Relaxed structures from a DFT study of BH3 adsorbed on a free monolayer of MoS2

They can include metastable forms and reference structures, such as a clean host or a free molecule. Learned potentials proposed many of the starting structures, and made any amorphous part.

A slab (BH3Mo16S32), relaxed in r2SCAN+rVV10 with the first atom held:
52
Lattice="12.6927 0 0 -6.3464 10.9922 0 0 0 20" pbc="T T F"
S 1.587 0.916 5
S 4.765 0.915 4.984
S 7.936 0.914 4.988
S 11.103 0.914 4.986
S -0.001 3.669 4.984
S 3.174 3.668 4.986
S 6.346 3.665 4.987
S 9.52 3.663 4.987
S -1.585 6.415 4.988
S 1.587 6.412 4.99
S 4.758 6.411 4.988
S 7.934 6.412 4.987
S -3.169 9.158 4.986
S 0.001 9.16 4.99
S 3.174 9.16 4.99
S 6.343 9.156 4.984
Mo -0.015 1.841 6.543
Mo 3.189 1.84 6.542
Mo 6.349 1.831 6.541
Mo 9.521 1.831 6.544
Mo -1.586 4.582 6.541
Mo 1.587 4.578 6.544
Mo 4.759 4.58 6.543
Mo 7.933 4.58 6.541
Mo -3.172 7.329 6.543
Mo 0 7.328 6.545
Mo 3.174 7.327 6.545
Mo 6.345 7.327 6.541
Mo -4.76 10.058 6.542
Mo -1.587 10.078 6.544
Mo 1.588 10.077 6.545
Mo 4.762 10.077 6.544
S 1.587 0.916 8.062
S 4.766 0.919 8.098
S 7.934 0.917 8.099
S 11.106 0.918 8.103
S -0.005 3.668 8.098
S 3.176 3.664 8.103
S 6.348 3.664 8.098
S 9.52 3.665 8.098
S -1.587 6.412 8.099
S 1.587 6.411 8.1
S 4.761 6.411 8.099
S 7.933 6.411 8.098
S -3.174 9.159 8.103
S 0 9.161 8.1
S 3.175 9.16 8.1
S 6.347 9.154 8.098
B 1.584 0.915 10.029
H 2.763 0.94 10.275
H 0.975 1.925 10.274
H -5.33 10.874 10.273
